Relaxed structures: Fm-3m SnF3(110) on Pnnm FeSe2(010)

1 cell of SnF3(110) on 3 of FeSe2(010), with [1-10] along [101]; the film is strained by +0.8% and −4.8% in the plane and +2.8% along its normal. The learned potential PET-MAD placed the film on the substrate, for up to three pairs of terminations. DFT then relaxed up to 6 Å on each side of the interface, with the rest of the substrate held and the rest of the film rigid, and the same atoms of each slab alone.

The interface (36 F, 24 Fe, 48 Se and 12 Sn atoms), relaxed in r2SCAN+rVV10:
120
Lattice="3.5716 4.7704 0 -7.1433 4.7704 0 0 0 53.76" pbc="T T F"
Se -3.573 3.744 6.848
Se -0.001 3.744 6.848
Se -3.573 8.515 6.848
Fe -1.788 2.478 7.748
Fe 1.784 2.478 7.748
Fe -1.788 7.248 7.748
Se -0.001 1.02 8.325
Se -3.573 5.79 8.325
Se -0.001 5.79 8.325
Se -1.788 3.416 9.757
Se 1.784 3.416 9.757
Se -1.788 8.186 9.757
Fe -3.573 4.764 10.51
Fe -0.001 4.764 10.51
Fe -3.573 9.534 10.51
Se -1.788 1.367 11.258
Se -5.36 6.138 11.258
Se -1.788 6.137 11.258
Se -3.572 3.752 12.626
Se 0 3.752 12.626
Se -3.572 8.523 12.626
Fe -1.786 2.385 13.377
Fe 1.786 2.385 13.377
Fe -1.786 7.156 13.377
Se 0 1.018 14.127
Se -3.572 5.788 14.127
Se 0 5.788 14.127
Se -1.786 3.403 15.499
Se 1.786 3.403 15.499
Se -1.786 8.174 15.499
Fe 0 0 16.249
Fe -3.572 4.77 16.249
Fe 0 4.77 16.249
Se -1.786 1.367 16.999
Se -5.358 6.137 16.999
Se -1.786 6.137 16.999
Se -3.572 3.752 18.371
Se 0 3.752 18.371
Se -3.572 8.523 18.371
Fe -1.786 2.385 19.121
Fe 1.786 2.385 19.121
Fe -1.786 7.156 19.121
Se 0 1.018 19.872
Se -3.572 5.788 19.872
Se 0 5.788 19.872
Se -1.786 3.403 21.244
Se 1.786 3.403 21.244
Se -1.786 8.174 21.244
Fe 0 0 21.994
Fe -3.572 4.77 21.994
Fe 0 4.77 21.994
Se -1.786 1.367 22.744
Se -5.358 6.137 22.744
Se -1.786 6.137 22.744
Se -3.578 3.754 24.117
Se 0.018 3.764 24.111
Se -3.576 8.509 24.122
Fe -1.766 2.401 24.843
Fe -5.359 7.133 24.873
Fe -1.796 7.149 24.876
Se -0.038 0.99 25.623
Se -3.582 5.766 25.614
Se 0.052 5.817 25.601
Se 1.781 3.249 27.005
Se -1.738 3.436 26.958
Se -1.836 8.116 27.078
Fe -3.593 4.785 27.682
Fe 0.231 4.838 27.671
Fe 3.298 4.836 27.786
Se -1.733 6.058 28.432
Se -5.438 6.047 28.549
Se -1.774 1.6 28.57
F -3.411 3.944 29.422
F 0.287 3.999 29.352
F -2.256 8.185 30.318
Sn 2.97 4.31 30.448
Sn -0.451 7.226 30.94
F -4.582 7.411 31.483
F 1.525 5.008 31.608
F 0.491 0.721 31.7
F -4.142 4.239 32.127
F -2.199 6.426 32.155
F -1.509 3.781 32.538
Sn 1.005 2.419 33.195
Sn -2.772 4.993 33.375
F -4.348 6.079 33.922
F -3.228 3.608 34.688
F -1.588 5.841 34.688
F 0.2 1.063 35.004
F 2.135 3.601 35.008
Sn 2.953 4.721 36.426
F 1.317 5.81 36.415
Sn -0.619 7.106 36.427
F -2.547 8.412 36.43
F 0.198 1.07 37.843
F 2.13 3.608 37.844
F -3.222 3.601 38.164
F -1.586 5.833 38.159
Sn 1.167 2.335 39.582
F -0.761 3.642 39.586
Sn -2.405 4.721 39.581
F -4.04 5.81 39.57
F -3.228 3.608 40.999
F -1.588 5.841 40.999
F 0.2 1.063 41.315
F 2.135 3.601 41.319
F -2.352 8.19 42.419
Sn 3.211 4.537 42.709
Sn -0.421 6.878 42.753
F 1.72 5.628 43.285
F -4.624 7.842 43.937
F -6.322 5.572 44.001
F -1.854 5.692 44.05
F -3.433 3.339 44.624
F -0.27 3.299 44.752
Sn 1.293 2.26 45.462
Sn -2.221 4.566 45.729
F -4.224 5.888 45.703
F 1.875 3.728 46.528
F 0.205 1.282 46.678

The strained slab of Fm-3m SnF3(110) alone (36 F and 12 Sn atoms), relaxed in r2SCAN+rVV10:
48
Lattice="3.5716 4.7704 0 -7.1433 4.7704 0 0 0 30.72" pbc="T T F"
F -3.307 9.355 6.674
F 0.861 4.832 6.85
F -1.382 2.177 7.512
Sn -0.125 6.812 7.805
Sn 2.501 5.008 7.955
F 2.32 3.196 8.699
F 0.985 5.626 9.25
F -3.383 3.68 9.286
F -1.738 5.986 9.251
F 0.237 0.686 9.379
F -0.882 3.557 10.385
Sn 1.198 2.35 10.661
Sn -2.398 4.758 10.662
F -4.025 5.864 10.858
F -3.083 3.556 12.061
F -1.443 5.789 12.061
F 0.345 1.012 12.377
F 2.28 3.55 12.381
Sn 3.098 4.67 13.798
F 1.462 5.758 13.788
Sn -0.474 7.054 13.8
F -2.403 8.361 13.803
F 0.343 1.019 15.216
F 2.274 3.556 15.217
F -3.077 3.55 15.537
F -1.441 5.782 15.532
F -3.896 5.758 16.943
Sn 1.312 2.284 16.955
F -0.617 3.591 16.959
Sn -2.26 4.67 16.954
F -3.083 3.556 18.372
F -1.443 5.789 18.372
F 0.345 1.012 18.688
F 2.28 3.55 18.692
F -2.207 8.138 19.792
Sn 3.355 4.486 20.082
Sn -0.277 6.827 20.126
F 1.865 5.576 20.658
F -4.479 7.791 21.309
F -6.178 5.521 21.374
F -1.709 5.641 21.422
F -3.288 3.287 21.996
F -0.126 3.248 22.125
Sn 1.438 2.209 22.834
Sn -2.076 4.515 23.102
F -4.079 5.836 23.076
F 2.02 3.676 23.9
F 0.35 1.23 24.051
